Relaxed surfaces of InBi (P4/nmm)

Miller indices refer to the conventional cell with roughly a = 5.0 Å, c = 4.8 Å. A slab's termination, or an adsorbate's site, needn't be the most stable one. Unless it was free, the lattice is the bulk crystal's, which may come from another functional.

A (001) slab with H added as an adsorbate (8 Bi, 1 H and 8 In atoms), relaxed in RPBE with the first 10 atoms held:
17
Lattice="4.8627 4.8627 0 -4.8627 4.8627 0 0 0 23.6639" pbc="T T F"
Bi -2.431 4.863 5.939
Bi 2.431 4.863 5.939
In 0 0 7.844
In -2.431 2.431 7.844
In 2.431 2.431 7.844
In 0 4.863 7.844
Bi 0 2.431 9.867
Bi 0 7.294 9.867
Bi -2.431 4.863 11.297
Bi 2.431 4.863 11.297
H -4.224 4.863 12.207
In 0.02 4.863 13.288
In -2.44 2.489 13.355
In -2.44 7.236 13.355
In 4.438 4.863 13.833
Bi 0.071 2.545 15.324
Bi 0.071 7.18 15.324

A (001) slab with H added as an adsorbate (8 Bi, 1 H and 8 In atoms), relaxed in RPBE with the first 10 atoms held:
17
Lattice="4.8627 4.8627 0 -4.8627 4.8627 0 0 0 23.6639" pbc="T T F"
Bi -2.431 4.863 5.939
Bi 2.431 4.863 5.939
In 0 0 7.844
In -2.431 2.431 7.844
In 2.431 2.431 7.844
In 0 4.863 7.844
Bi 0 2.431 9.867
Bi 0 7.294 9.867
Bi -2.431 4.863 11.297
Bi 2.431 4.863 11.297
In 0.003 0.109 13.302
In -2.31 2.428 13.302
In 2.322 2.428 13.302
In 0.003 4.741 13.302
Bi 0.007 7.287 15.017
Bi 0.008 2.423 15.306
H 0.011 7.283 16.849

A (001) slab (8 Bi and 8 In atoms), relaxed in RPBE with the first 10 atoms held:
16
Lattice="4.8627 4.8627 0 -4.8627 4.8627 0 0 0 23.6639" pbc="T T F"
Bi -2.431 4.863 5.939
Bi 2.431 4.863 5.939
In 0 0 7.844
In -2.431 2.431 7.844
In 2.431 2.431 7.844
In 0 4.863 7.844
Bi 0 2.431 9.867
Bi 0 7.294 9.867
Bi -2.431 4.863 11.297
Bi 2.431 4.863 11.297
In 2.416 2.431 13.323
In -0.008 4.863 13.322
In 4.855 4.863 13.325
In 2.416 7.294 13.323
Bi -0.016 2.433 15.224
Bi -0.016 7.293 15.224

A (001) slab with CO2H added as an adsorbate (8 Bi, 1 C, 1 H, 8 In and 2 O atoms), relaxed in RPBE with the first 10 atoms held:
20
Lattice="4.8627 4.8627 0 -4.8627 4.8627 0 0 0 23.6639" pbc="T T F"
Bi -2.431 4.863 5.939
Bi 2.431 4.863 5.939
In 0 0 7.844
In -2.431 2.431 7.844
In 2.431 2.431 7.844
In 0 4.863 7.844
Bi 0 2.431 9.867
Bi 0 7.294 9.867
Bi -2.431 4.863 11.297
Bi 2.431 4.863 11.297
In -0.001 4.808 13.335
In 0 9.602 13.328
In -2.431 7.266 13.372
In 2.431 7.267 13.372
Bi -0.002 2.441 15.329
Bi -0.001 7.224 15.252
O -1.116 3.514 17.374
O 1.137 3.471 17.407
C 0.009 3.739 17.92
H 0.001 4.211 18.927

A (001) slab with CO2H added as an adsorbate (8 Bi, 1 C, 1 H, 8 In and 2 O atoms), relaxed in RPBE with the first 10 atoms held:
20
Lattice="4.8627 4.8627 0 -4.8627 4.8627 0 0 0 23.6639" pbc="T T F"
Bi -2.431 4.863 5.939
Bi 2.431 4.863 5.939
In 0 0 7.844
In -2.431 2.431 7.844
In 2.431 2.431 7.844
In 0 4.863 7.844
Bi 0 2.431 9.867
Bi 0 7.294 9.867
Bi -2.431 4.863 11.297
Bi 2.431 4.863 11.297
In -2.333 2.405 13.352
In 0.026 4.765 13.352
In -2.394 7.281 13.351
In 0.013 9.688 13.351
Bi 0.063 2.368 15.263
Bi 0.033 7.262 15.283
O -1.1 8.394 17.238
O 0.439 6.855 17.832
C -0.434 7.728 18.099
H -0.649 7.943 19.169
